Relaxed structures from a DFT study of these cases:
- a 2-atom Ru cluster on Rh(111)
- a single Ru adatom on Rh(111)
- a 3-atom Ru cluster on Rh(111)
- a 4-atom Ru cluster on Rh(111)
- a 5-atom Ru cluster on Rh(111)
- a 6-atom Ru cluster on Rh(111)

They can include metastable forms and reference structures, such as a clean host or a free molecule. Learned potentials proposed many of the starting structures, and made any amorphous part.

A slab (Rh64Ru5, net moment 2.2 μB), relaxed in RPBE with the first 32 atoms held:
69
Lattice="10.9002 0 0 5.4501 9.4399 0 0 0 25.5347" pbc="T T F"
Rh 1.362 0.787 2.035
Rh 4.088 0.787 2.035
Rh 6.812 0.787 2.035
Rh 9.538 0.787 2.035
Rh 2.725 3.147 2.035
Rh 5.45 3.147 2.035
Rh 8.175 3.147 2.035
Rh 10.9 3.147 2.035
Rh 4.088 5.506 2.035
Rh 6.812 5.506 2.035
Rh 9.538 5.506 2.035
Rh 12.262 5.506 2.035
Rh 5.45 7.866 2.035
Rh 8.175 7.866 2.035
Rh 10.9 7.866 2.035
Rh 13.625 7.866 2.035
Rh 2.725 1.573 4.259
Rh 5.45 1.573 4.259
Rh 8.175 1.573 4.259
Rh 10.9 1.573 4.259
Rh 4.088 3.933 4.259
Rh 6.812 3.933 4.259
Rh 9.538 3.933 4.259
Rh 12.262 3.933 4.259
Rh 5.45 6.293 4.259
Rh 8.175 6.293 4.259
Rh 10.9 6.293 4.259
Rh 13.625 6.293 4.259
Rh 6.812 8.653 4.259
Rh 9.538 8.653 4.259
Rh 12.262 8.653 4.259
Rh 14.988 8.653 4.259
Rh 2.725 0.005 6.411
Rh 8.175 0.004 6.443
Rh 4.09 2.37 6.437
Rh 12.26 2.37 6.437
Rh 4.084 7.066 6.447
Rh 12.266 7.066 6.447
Rh 10.909 9.432 6.432
Rh 16.342 9.432 6.432
Rh 6.806 2.36 6.467
Rh 9.545 2.36 6.467
Rh 2.725 4.709 6.471
Rh 5.449 4.72 6.453
Rh 8.175 4.719 6.457
Rh 10.901 4.72 6.453
Rh 6.811 7.079 6.473
Rh 9.54 7.079 6.473
Rh 1.326 0.757 8.546
Rh 4.124 0.757 8.545
Rh 13.625 7.873 8.639
Rh 6.835 0.775 8.652
Rh 9.515 0.775 8.652
Rh 5.459 3.149 8.748
Rh 8.175 3.143 8.654
Rh 10.892 3.149 8.748
Rh 2.725 3.181 8.695
Rh 4.097 5.533 8.651
Rh 6.808 5.478 8.658
Rh 9.542 5.478 8.658
Rh 12.254 5.533 8.651
Rh 8.175 7.848 8.71
Rh 5.457 7.858 8.759
Rh 10.894 7.858 8.76
Ru 1.519 2.01 10.714
Ru 3.933 2.01 10.713
Ru 6.966 8.999 10.755
Ru 9.387 8.998 10.754
Ru 2.726 0.813 12.572

A slab (Rh64Ru6), relaxed in PBEsol with the first 32 atoms held:
70
Lattice="10.692 0 0 5.346 9.2596 0 0 0 25.047" pbc="T T F"
Rh 1.336 0.772 1.996
Rh 4.01 0.772 1.996
Rh 6.682 0.772 1.996
Rh 9.356 0.772 1.996
Rh 2.673 3.087 1.996
Rh 5.346 3.087 1.996
Rh 8.019 3.087 1.996
Rh 10.692 3.087 1.996
Rh 4.01 5.401 1.996
Rh 6.682 5.401 1.996
Rh 9.356 5.401 1.996
Rh 12.028 5.401 1.996
Rh 5.346 7.716 1.996
Rh 8.019 7.716 1.996
Rh 10.692 7.716 1.996
Rh 13.365 7.716 1.996
Rh 2.673 1.543 4.178
Rh 5.346 1.543 4.178
Rh 8.019 1.543 4.178
Rh 10.692 1.543 4.178
Rh 4.01 3.858 4.178
Rh 6.682 3.858 4.178
Rh 9.356 3.858 4.178
Rh 12.028 3.858 4.178
Rh 5.346 6.173 4.178
Rh 8.019 6.173 4.178
Rh 10.692 6.173 4.178
Rh 13.365 6.173 4.178
Rh 6.682 8.488 4.178
Rh 9.356 8.488 4.178
Rh 12.028 8.488 4.178
Rh 14.702 8.488 4.178
Rh 1.346 2.312 6.333
Rh 4.01 2.316 6.326
Rh 6.674 2.311 6.334
Rh 9.356 2.315 6.325
Rh 2.671 4.629 6.329
Rh 5.349 4.629 6.329
Rh 8.018 4.639 6.333
Rh 10.694 4.64 6.333
Rh 6.682 6.944 6.327
Rh 9.356 6.948 6.348
Rh 12.03 6.945 6.326
Rh 14.702 6.947 6.329
Rh 5.354 9.254 6.333
Rh 8.023 9.258 6.348
Rh 10.69 9.258 6.348
Rh 13.358 9.254 6.334
Rh 4.01 5.402 8.417
Rh 1.333 0.775 8.502
Rh 6.688 0.775 8.505
Rh 9.357 0.787 8.481
Rh 2.629 3.034 8.524
Rh 5.391 3.034 8.525
Rh 8.033 3.08 8.481
Rh 10.681 3.08 8.481
Rh 6.752 5.39 8.525
Rh 9.356 5.397 8.502
Rh 11.961 5.39 8.524
Rh 5.371 7.782 8.525
Rh 13.343 7.782 8.525
Rh 4.01 0.759 8.572
Rh 8.031 7.723 8.571
Rh 10.682 7.723 8.572
Ru 2.759 4.679 10.469
Ru 5.262 4.679 10.469
Ru 4.01 6.847 10.469
Ru 4.009 2.535 10.556
Ru 6.492 6.835 10.558
Ru 12.219 6.834 10.556

A slab (Rh64Ru6), relaxed in PBEsol with the first 32 atoms held:
70
Lattice="10.692 0 0 5.346 9.2596 0 0 0 25.047" pbc="T T F"
Rh 1.336 0.772 1.996
Rh 4.01 0.772 1.996
Rh 6.682 0.772 1.996
Rh 9.356 0.772 1.996
Rh 2.673 3.087 1.996
Rh 5.346 3.087 1.996
Rh 8.019 3.087 1.996
Rh 10.692 3.087 1.996
Rh 4.01 5.401 1.996
Rh 6.682 5.401 1.996
Rh 9.356 5.401 1.996
Rh 12.028 5.401 1.996
Rh 5.346 7.716 1.996
Rh 8.019 7.716 1.996
Rh 10.692 7.716 1.996
Rh 13.365 7.716 1.996
Rh 2.673 1.543 4.178
Rh 5.346 1.543 4.178
Rh 8.019 1.543 4.178
Rh 10.692 1.543 4.178
Rh 4.01 3.858 4.178
Rh 6.682 3.858 4.178
Rh 9.356 3.858 4.178
Rh 12.028 3.858 4.178
Rh 5.346 6.173 4.178
Rh 8.019 6.173 4.178
Rh 10.692 6.173 4.178
Rh 13.365 6.173 4.178
Rh 6.682 8.488 4.178
Rh 9.356 8.488 4.178
Rh 12.028 8.488 4.178
Rh 14.702 8.488 4.178
Rh 1.341 2.301 6.345
Rh 4.005 2.301 6.345
Rh 6.679 2.321 6.323
Rh 9.36 2.321 6.323
Rh 2.673 4.628 6.343
Rh 5.337 4.632 6.331
Rh 8.019 4.633 6.337
Rh 10.701 4.632 6.331
Rh 6.681 6.949 6.339
Rh 9.357 6.949 6.339
Rh 12.043 6.943 6.335
Rh 14.687 6.943 6.335
Rh 5.352 9.249 6.31
Rh 10.686 9.249 6.31
Rh 13.365 9.258 6.318
Rh 8.019 9.258 6.357
Rh 6.622 0.859 8.438
Rh 9.416 0.859 8.437
Rh 2.673 3.042 8.505
Rh 5.331 3.104 8.492
Rh 8.019 3.085 8.515
Rh 10.708 3.104 8.492
Rh 4.013 5.328 8.546
Rh 12.026 5.328 8.545
Rh 6.689 5.383 8.495
Rh 9.35 5.383 8.495
Rh 5.405 7.69 8.49
Rh 8.019 7.687 8.499
Rh 10.634 7.69 8.49
Rh 13.365 7.791 8.536
Rh 1.34 0.754 8.609
Rh 4.007 0.754 8.609
Ru 8.02 0.454 10.4
Ru 4.017 6.875 10.442
Ru 12.023 6.874 10.441
Ru 11.035 9.089 10.57
Ru 15.697 9.09 10.569
Ru 13.365 8.027 12.029

A slab (Rh64Ru6), relaxed in PBEsol with the first 32 atoms held:
70
Lattice="10.692 0 0 5.346 9.2596 0 0 0 25.047" pbc="T T F"
Rh 1.336 0.772 1.996
Rh 4.01 0.772 1.996
Rh 6.682 0.772 1.996
Rh 9.356 0.772 1.996
Rh 2.673 3.087 1.996
Rh 5.346 3.087 1.996
Rh 8.019 3.087 1.996
Rh 10.692 3.087 1.996
Rh 4.01 5.401 1.996
Rh 6.682 5.401 1.996
Rh 9.356 5.401 1.996
Rh 12.028 5.401 1.996
Rh 5.346 7.716 1.996
Rh 8.019 7.716 1.996
Rh 10.692 7.716 1.996
Rh 13.365 7.716 1.996
Rh 2.673 1.543 4.178
Rh 5.346 1.543 4.178
Rh 8.019 1.543 4.178
Rh 10.692 1.543 4.178
Rh 4.01 3.858 4.178
Rh 6.682 3.858 4.178
Rh 9.356 3.858 4.178
Rh 12.028 3.858 4.178
Rh 5.346 6.173 4.178
Rh 8.019 6.173 4.178
Rh 10.692 6.173 4.178
Rh 13.365 6.173 4.178
Rh 6.682 8.488 4.178
Rh 9.356 8.488 4.178
Rh 12.028 8.488 4.178
Rh 14.702 8.488 4.178
Rh 8.027 0.005 6.307
Rh 4.005 2.319 6.347
Rh 6.684 2.323 6.323
Rh 9.351 2.312 6.348
Rh 12.025 2.313 6.347
Rh 2.674 4.624 6.347
Rh 5.346 4.63 6.342
Rh 8.012 4.625 6.33
Rh 4.017 6.942 6.323
Rh 6.675 6.941 6.33
Rh 9.342 6.937 6.325
Rh 12.021 6.944 6.299
Rh 10.688 9.253 6.299
Rh 16.034 9.257 6.348
Rh 10.682 4.632 6.353
Rh 8.016 9.25 6.352
Rh 6.654 0.818 8.403
Rh 13.391 7.669 8.403
Rh 1.308 0.773 8.504
Rh 3.989 0.796 8.537
Rh 2.663 3.08 8.507
Rh 8.019 3.119 8.499
Rh 10.679 3.061 8.504
Rh 6.676 5.397 8.489
Rh 12.04 5.372 8.537
Rh 5.375 7.7 8.499
Rh 10.703 7.723 8.456
Rh 9.351 0.769 8.582
Rh 5.335 3.082 8.591
Rh 4.001 5.394 8.591
Rh 9.341 5.38 8.587
Rh 7.993 7.715 8.587
Ru 12.929 9.008 10.408
Ru 10.746 6.289 10.494
Ru 9.483 8.476 10.494
Ru 5.581 1.153 10.597
Ru 13.145 6.572 10.597
Ru 11.363 8.104 11.979

A slab (Rh64Ru6, net moment 2.2 μB), relaxed in r2SCAN+rVV10 with the first 32 atoms held:
70
Lattice="10.7147 0 0 5.3573 9.2792 0 0 0 25.1" pbc="T T F"
Rh 1.339 0.774 2
Rh 4.019 0.774 2
Rh 6.696 0.774 2
Rh 9.376 0.774 2
Rh 2.679 3.093 2
Rh 5.357 3.093 2
Rh 8.036 3.093 2
Rh 10.715 3.093 2
Rh 4.019 5.412 2
Rh 6.696 5.412 2
Rh 9.376 5.412 2
Rh 12.054 5.412 2
Rh 5.357 7.732 2
Rh 8.036 7.732 2
Rh 10.715 7.732 2
Rh 13.393 7.732 2
Rh 2.679 1.546 4.187
Rh 5.357 1.546 4.187
Rh 8.036 1.546 4.187
Rh 10.715 1.546 4.187
Rh 4.019 3.866 4.187
Rh 6.696 3.866 4.187
Rh 9.376 3.866 4.187
Rh 12.054 3.866 4.187
Rh 5.357 6.186 4.187
Rh 8.036 6.186 4.187
Rh 10.715 6.186 4.187
Rh 13.393 6.186 4.187
Rh 6.696 8.506 4.187
Rh 9.376 8.506 4.187
Rh 12.054 8.506 4.187
Rh 14.733 8.506 4.187
Rh 4.018 2.321 6.345
Rh 9.375 2.32 6.349
Rh 5.36 4.638 6.34
Rh 13.391 4.638 6.34
Rh 6.696 6.959 6.345
Rh 12.055 6.959 6.345
Rh 14.733 6.962 6.34
Rh 2.678 0 6.358
Rh 5.358 0 6.358
Rh 1.347 2.316 6.35
Rh 6.689 2.316 6.35
Rh 8.035 4.648 6.35
Rh 10.716 4.648 6.35
Rh 9.375 6.959 6.357
Rh 5.364 9.274 6.35
Rh 13.386 9.274 6.35
Rh 4.018 5.413 8.439
Rh 1.336 0.775 8.529
Rh 6.7 0.775 8.529
Rh 9.375 0.794 8.513
Rh 8.054 3.082 8.513
Rh 10.697 3.082 8.513
Rh 9.375 5.409 8.529
Rh 4.018 0.749 8.586
Rh 2.631 3.05 8.55
Rh 5.405 3.05 8.551
Rh 6.758 5.393 8.551
Rh 11.992 5.393 8.55
Rh 8.057 7.745 8.586
Rh 10.694 7.745 8.585
Rh 5.371 7.796 8.55
Rh 13.38 7.796 8.55
Ru 2.765 4.69 10.525
Ru 5.27 4.69 10.525
Ru 4.017 6.859 10.525
Ru 4.018 2.48 10.561
Ru 6.557 6.879 10.561
Ru 12.192 6.88 10.56

A slab (Rh64Ru6), relaxed in RPBE with the first 32 atoms held:
70
Lattice="10.9002 0 0 5.4501 9.4399 0 0 0 25.5347" pbc="T T F"
Rh 1.362 0.787 2.035
Rh 4.088 0.787 2.035
Rh 6.812 0.787 2.035
Rh 9.538 0.787 2.035
Rh 2.725 3.147 2.035
Rh 5.45 3.147 2.035
Rh 8.175 3.147 2.035
Rh 10.9 3.147 2.035
Rh 4.088 5.506 2.035
Rh 6.812 5.506 2.035
Rh 9.538 5.506 2.035
Rh 12.262 5.506 2.035
Rh 5.45 7.866 2.035
Rh 8.175 7.866 2.035
Rh 10.9 7.866 2.035
Rh 13.625 7.866 2.035
Rh 2.725 1.573 4.259
Rh 5.45 1.573 4.259
Rh 8.175 1.573 4.259
Rh 10.9 1.573 4.259
Rh 4.088 3.933 4.259
Rh 6.812 3.933 4.259
Rh 9.538 3.933 4.259
Rh 12.262 3.933 4.259
Rh 5.45 6.293 4.259
Rh 8.175 6.293 4.259
Rh 10.9 6.293 4.259
Rh 13.625 6.293 4.259
Rh 6.812 8.653 4.259
Rh 9.538 8.653 4.259
Rh 12.262 8.653 4.259
Rh 14.988 8.653 4.259
Rh 4.088 2.361 6.445
Rh 9.538 2.36 6.442
Rh 6.812 7.079 6.445
Rh 12.264 7.079 6.445
Rh 1.374 2.357 6.452
Rh 6.801 2.357 6.452
Rh 2.724 4.719 6.45
Rh 5.452 4.719 6.451
Rh 8.172 4.731 6.452
Rh 10.903 4.731 6.452
Rh 4.088 7.082 6.451
Rh 9.538 7.084 6.465
Rh 5.458 9.431 6.452
Rh 8.179 9.437 6.465
Rh 10.896 9.438 6.465
Rh 13.617 9.431 6.452
Rh 9.538 0.801 8.639
Rh 8.188 3.139 8.639
Rh 10.888 3.139 8.639
Rh 4.088 5.506 8.578
Rh 1.358 0.789 8.66
Rh 4.088 0.775 8.74
Rh 6.817 0.789 8.659
Rh 2.681 3.089 8.699
Rh 5.494 3.089 8.699
Rh 6.884 5.498 8.699
Rh 9.538 5.501 8.66
Rh 12.191 5.497 8.699
Rh 5.478 7.933 8.699
Rh 8.185 7.872 8.74
Rh 10.89 7.872 8.74
Rh 13.597 7.933 8.699
Ru 2.819 4.774 10.668
Ru 5.356 4.774 10.668
Ru 4.088 6.971 10.668
Ru 4.087 2.605 10.776
Ru 6.6 6.957 10.776
Ru 12.475 6.957 10.776

A slab (Rh64Ru6, net moment 12.2 μB), relaxed in r2SCAN+rVV10 with the first 32 atoms held:
70
Lattice="10.7147 0 0 5.3573 9.2792 0 0 0 25.1" pbc="T T F"
Rh 1.339 0.774 2
Rh 4.019 0.774 2
Rh 6.696 0.774 2
Rh 9.376 0.774 2
Rh 2.679 3.093 2
Rh 5.357 3.093 2
Rh 8.036 3.093 2
Rh 10.715 3.093 2
Rh 4.019 5.412 2
Rh 6.696 5.412 2
Rh 9.376 5.412 2
Rh 12.054 5.412 2
Rh 5.357 7.732 2
Rh 8.036 7.732 2
Rh 10.715 7.732 2
Rh 13.393 7.732 2
Rh 2.679 1.546 4.187
Rh 5.357 1.546 4.187
Rh 8.036 1.546 4.187
Rh 10.715 1.546 4.187
Rh 4.019 3.866 4.187
Rh 6.696 3.866 4.187
Rh 9.376 3.866 4.187
Rh 12.054 3.866 4.187
Rh 5.357 6.186 4.187
Rh 8.036 6.186 4.187
Rh 10.715 6.186 4.187
Rh 13.393 6.186 4.187
Rh 6.696 8.506 4.187
Rh 9.376 8.506 4.187
Rh 12.054 8.506 4.187
Rh 14.733 8.506 4.187
Rh 0.008 0.002 6.334
Rh 5.35 0.002 6.334
Rh 6.696 2.326 6.343
Rh 9.376 2.326 6.343
Rh 5.356 4.638 6.347
Rh 8.036 4.647 6.347
Rh 10.716 4.638 6.347
Rh 4.021 6.955 6.339
Rh 12.051 6.955 6.339
Rh 13.393 9.271 6.319
Rh 2.679 -0.001 6.36
Rh 1.34 2.315 6.368
Rh 4.018 2.315 6.368
Rh 13.393 4.649 6.371
Rh 6.697 6.962 6.363
Rh 9.375 6.962 6.363
Rh 6.701 0.783 8.468
Rh 9.371 0.783 8.468
Rh 2.679 3.074 8.53
Rh 5.351 3.099 8.531
Rh 10.721 3.1 8.531
Rh 6.706 5.395 8.52
Rh 9.366 5.395 8.52
Rh 5.419 7.733 8.544
Rh 8.036 7.722 8.524
Rh 10.653 7.733 8.544
Rh 13.393 7.73 8.457
Rh 1.34 0.778 8.585
Rh 4.018 0.778 8.585
Rh 8.036 3.112 8.568
Rh 4.031 5.353 8.578
Rh 12.041 5.353 8.578
Ru 12.147 7.002 10.51
Ru 14.64 7.002 10.51
Ru 8.036 1.403 10.562
Ru 11.279 9.249 10.656
Ru 15.508 9.249 10.655
Ru 13.393 8.614 12.001

A slab (Rh64Ru6, net moment 0.9 μB), relaxed in RPBE with the first 32 atoms held:
70
Lattice="10.9002 0 0 5.4501 9.4399 0 0 0 25.5347" pbc="T T F"
Rh 1.362 0.787 2.035
Rh 4.088 0.787 2.035
Rh 6.812 0.787 2.035
Rh 9.538 0.787 2.035
Rh 2.725 3.147 2.035
Rh 5.45 3.147 2.035
Rh 8.175 3.147 2.035
Rh 10.9 3.147 2.035
Rh 4.088 5.506 2.035
Rh 6.812 5.506 2.035
Rh 9.538 5.506 2.035
Rh 12.262 5.506 2.035
Rh 5.45 7.866 2.035
Rh 8.175 7.866 2.035
Rh 10.9 7.866 2.035
Rh 13.625 7.866 2.035
Rh 2.725 1.573 4.259
Rh 5.45 1.573 4.259
Rh 8.175 1.573 4.259
Rh 10.9 1.573 4.259
Rh 4.088 3.933 4.259
Rh 6.812 3.933 4.259
Rh 9.538 3.933 4.259
Rh 12.262 3.933 4.259
Rh 5.45 6.293 4.259
Rh 8.175 6.293 4.259
Rh 10.9 6.293 4.259
Rh 13.625 6.293 4.259
Rh 6.812 8.653 4.259
Rh 9.538 8.653 4.259
Rh 12.262 8.653 4.259
Rh 14.988 8.653 4.259
Rh 6.809 2.362 6.442
Rh 9.541 2.361 6.442
Rh 5.44 4.722 6.447
Rh 10.91 4.722 6.446
Rh 5.454 9.428 6.429
Rh 10.895 9.428 6.429
Rh 13.626 9.437 6.443
Rh 1.368 2.346 6.46
Rh 4.082 2.346 6.46
Rh 2.726 4.722 6.459
Rh 8.175 4.724 6.454
Rh 6.809 7.087 6.458
Rh 9.542 7.087 6.458
Rh 12.279 7.08 6.457
Rh 14.973 7.079 6.456
Rh 8.175 9.438 6.472
Rh 6.742 0.879 8.61
Rh 9.608 0.881 8.613
Rh 5.433 3.167 8.648
Rh 10.917 3.167 8.647
Rh 2.725 3.102 8.664
Rh 8.175 3.148 8.67
Rh 4.091 5.428 8.714
Rh 12.258 5.426 8.708
Rh 6.82 5.489 8.653
Rh 9.531 5.489 8.652
Rh 5.51 7.841 8.663
Rh 8.176 7.837 8.655
Rh 10.843 7.843 8.665
Rh 13.626 7.94 8.712
Rh 1.37 0.769 8.767
Rh 4.08 0.77 8.769
Ru 8.173 0.437 10.597
Ru 4.089 7.003 10.649
Ru 12.265 7.007 10.651
Ru 11.263 9.253 10.788
Ru 15.99 9.251 10.788
Ru 13.629 8.177 12.269
